Relaxed structures from a DFT study of these cases:
- Pt in place of one Rh atom in the top plane of the Rh(110) surface
- Pt in place of one Rh atom 1.2 Å below the Rh(110) surface
- Pt in place of one Rh atom 4.0 Å below the Rh(110) surface
- Pt in place of one Rh atom 5.2 Å below the Rh(110) surface

They can include metastable forms, forms that only their symmetry keeps from distorting, and reference structures, such as a clean host or a free molecule. Many lattices were held, and may come from another functional. Learned potentials proposed many of the starting structures, and made any amorphous part.

A slab (1 Pt and 47 Rh atoms), relaxed in rev-vdW-DF2 with the first 12 atoms held:
48
Lattice="8.0755 0 0 -2.6918 7.6136 0 0 0 22.9" pbc="T T F"
Rh 5.832 0.634 5.5
Rh 1.346 1.903 5.5
Rh 4.935 3.172 5.5
Rh 0.449 4.441 5.5
Rh 4.038 5.71 5.5
Rh -0.449 6.979 5.5
Rh 0 0 6.846
Rh 3.589 1.269 6.846
Rh -0.897 2.538 6.846
Rh 2.692 3.807 6.846
Rh -1.794 5.076 6.846
Rh 1.794 6.345 6.846
Rh 5.833 0.634 8.136
Rh 1.346 1.903 8.136
Rh 4.935 3.171 8.136
Rh 0.45 4.441 8.135
Rh 4.037 5.71 8.135
Rh -0.448 6.98 8.136
Rh 0 0 9.535
Rh 3.589 1.269 9.534
Rh -0.897 2.537 9.535
Rh 2.693 3.806 9.535
Rh -1.795 5.076 9.537
Rh 1.794 6.345 9.535
Rh 5.832 0.635 10.812
Rh 1.346 1.902 10.812
Rh 4.932 3.171 10.814
Rh 0.448 4.441 10.811
Rh 4.038 5.71 10.811
Rh -0.446 6.98 10.814
Rh 3.589 1.269 12.179
Rh -0.898 2.539 12.178
Rh 2.687 3.806 12.176
Rh -1.795 5.075 12.165
Rh 1.8 6.345 12.176
Rh -2.691 7.613 12.178
Rh 5.831 0.633 13.567
Rh 1.347 1.905 13.567
Rh 4.924 3.161 13.554
Rh 0.464 4.439 13.553
Rh 4.022 5.713 13.553
Rh -0.438 6.991 13.553
Rh -0.003 0.011 14.769
Rh 3.589 1.268 14.774
Rh 7.181 2.526 14.769
Rh 2.697 3.804 14.769
Pt -1.795 5.076 14.818
Rh 1.789 6.347 14.769

A slab (1 Pt and 47 Rh atoms), relaxed in rev-vdW-DF2 with the first 12 atoms held:
48
Lattice="8.0755 0 0 -2.6918 7.6136 0 0 0 22.9" pbc="T T F"
Rh 5.832 0.634 5.5
Rh 1.346 1.903 5.5
Rh 4.935 3.172 5.5
Rh 0.449 4.441 5.5
Rh 4.038 5.71 5.5
Rh -0.449 6.979 5.5
Rh 0 0 6.846
Rh 3.589 1.269 6.846
Rh -0.897 2.538 6.846
Rh 2.692 3.807 6.846
Rh -1.794 5.076 6.846
Rh 1.794 6.345 6.846
Rh 5.833 0.634 8.137
Rh 1.346 1.903 8.136
Rh 4.935 3.172 8.133
Rh 0.449 4.441 8.136
Rh 4.038 5.71 8.137
Rh -0.448 6.979 8.136
Rh 3.588 1.268 9.536
Rh -0.897 2.538 9.535
Rh 2.691 3.806 9.535
Rh -1.793 5.077 9.536
Rh 1.795 6.345 9.537
Rh -2.692 7.613 9.537
Rh 5.833 0.635 10.815
Rh 1.344 1.903 10.814
Rh 4.935 3.172 10.803
Rh 0.451 4.441 10.814
Rh 4.037 5.71 10.815
Rh -0.448 6.979 10.817
Rh 3.589 1.262 12.175
Rh -0.892 2.534 12.175
Rh 2.686 3.811 12.175
Rh -1.794 5.083 12.175
Rh 1.798 6.346 12.178
Rh 5.38 7.612 12.178
Rh 5.838 0.62 13.582
Rh 1.35 1.904 13.554
Pt 4.935 3.172 13.607
Rh 0.445 4.441 13.553
Rh 4.032 5.725 13.582
Rh -0.449 6.979 13.557
Rh 0.015 0.005 14.772
Rh 3.562 1.24 14.781
Rh -0.857 2.533 14.782
Rh 2.651 3.812 14.782
Rh -1.768 5.104 14.781
Rh 1.78 6.34 14.772

A slab (1 Pt and 47 Rh atoms), relaxed in rev-vdW-DF2 with the first 12 atoms held:
48
Lattice="8.0755 0 0 -2.6918 7.6136 0 0 0 22.9" pbc="T T F"
Rh 5.832 0.634 5.5
Rh 1.346 1.903 5.5
Rh 4.935 3.172 5.5
Rh 0.449 4.441 5.5
Rh 4.038 5.71 5.5
Rh -0.449 6.979 5.5
Rh 0 0 6.846
Rh 3.589 1.269 6.846
Rh -0.897 2.538 6.846
Rh 2.692 3.807 6.846
Rh -1.794 5.076 6.846
Rh 1.794 6.345 6.846
Rh 5.833 0.633 8.138
Rh 1.345 1.904 8.138
Rh 4.935 3.172 8.117
Rh 0.45 4.44 8.138
Rh 4.038 5.711 8.138
Rh -0.448 6.979 8.139
Rh 0.003 0.001 9.539
Rh 3.582 1.256 9.531
Rh -0.883 2.533 9.532
Rh 2.678 3.811 9.532
Rh -1.787 5.088 9.531
Rh 1.792 6.343 9.539
Rh 5.838 0.618 10.82
Rh 1.349 1.902 10.819
Pt 4.935 3.172 10.832
Rh 0.446 4.441 10.819
Rh 4.032 5.726 10.819
Rh -0.448 6.979 10.821
Rh 0.002 0.001 12.186
Rh 3.58 1.257 12.195
Rh -0.881 2.534 12.194
Rh 2.676 3.81 12.194
Rh -1.785 5.087 12.195
Rh 1.793 6.343 12.186
Rh 5.832 0.633 13.576
Rh 1.346 1.903 13.574
Rh 4.935 3.172 13.599
Rh 0.449 4.441 13.574
Rh 4.038 5.71 13.576
Rh -0.449 6.979 13.569
Rh 3.588 1.266 14.783
Rh -0.896 2.536 14.781
Rh 2.691 3.807 14.781
Rh -1.793 5.077 14.783
Rh 1.794 6.344 14.777
Rh -2.691 7.613 14.777

A slab (1 Pt and 47 Rh atoms), relaxed in rev-vdW-DF2 with the first 12 atoms held:
48
Lattice="8.0755 0 0 -2.6918 7.6136 0 0 0 22.9" pbc="T T F"
Rh 5.832 0.634 5.5
Rh 1.346 1.903 5.5
Rh 4.935 3.172 5.5
Rh 0.449 4.441 5.5
Rh 4.038 5.71 5.5
Rh -0.449 6.979 5.5
Rh 0 0 6.846
Rh 3.589 1.269 6.846
Rh -0.897 2.538 6.846
Rh 2.692 3.807 6.846
Rh -1.794 5.076 6.846
Rh 1.794 6.345 6.846
Rh 5.834 0.635 8.14
Rh 1.338 1.891 8.134
Rh 4.95 3.168 8.134
Rh 0.434 4.445 8.134
Rh 4.046 5.722 8.134
Rh -0.45 6.978 8.14
Rh 0 0 9.541
Rh 3.595 1.252 9.544
Rh -0.895 2.537 9.544
Pt 2.692 3.807 9.54
Rh 6.279 5.076 9.544
Rh 1.789 6.361 9.544
Rh 5.835 0.635 10.824
Rh 1.339 1.89 10.835
Rh 4.95 3.167 10.834
Rh 0.434 4.446 10.834
Rh 4.046 5.723 10.835
Rh -0.451 6.978 10.824
Rh 0 -0.001 12.188
Rh 3.59 1.268 12.19
Rh 7.177 2.538 12.191
Rh 2.692 3.806 12.212
Rh -1.793 5.075 12.191
Rh 1.795 6.345 12.19
Rh 5.833 0.633 13.577
Rh 1.344 1.901 13.578
Rh 4.936 3.172 13.581
Rh 0.448 4.441 13.581
Rh 4.041 5.711 13.578
Rh -0.448 6.979 13.577
Rh 3.591 1.267 14.78
Rh -0.897 2.537 14.781
Rh 2.692 3.806 14.783
Rh -1.794 5.075 14.781
Rh 1.794 6.345 14.78
Rh -2.691 7.613 14.78
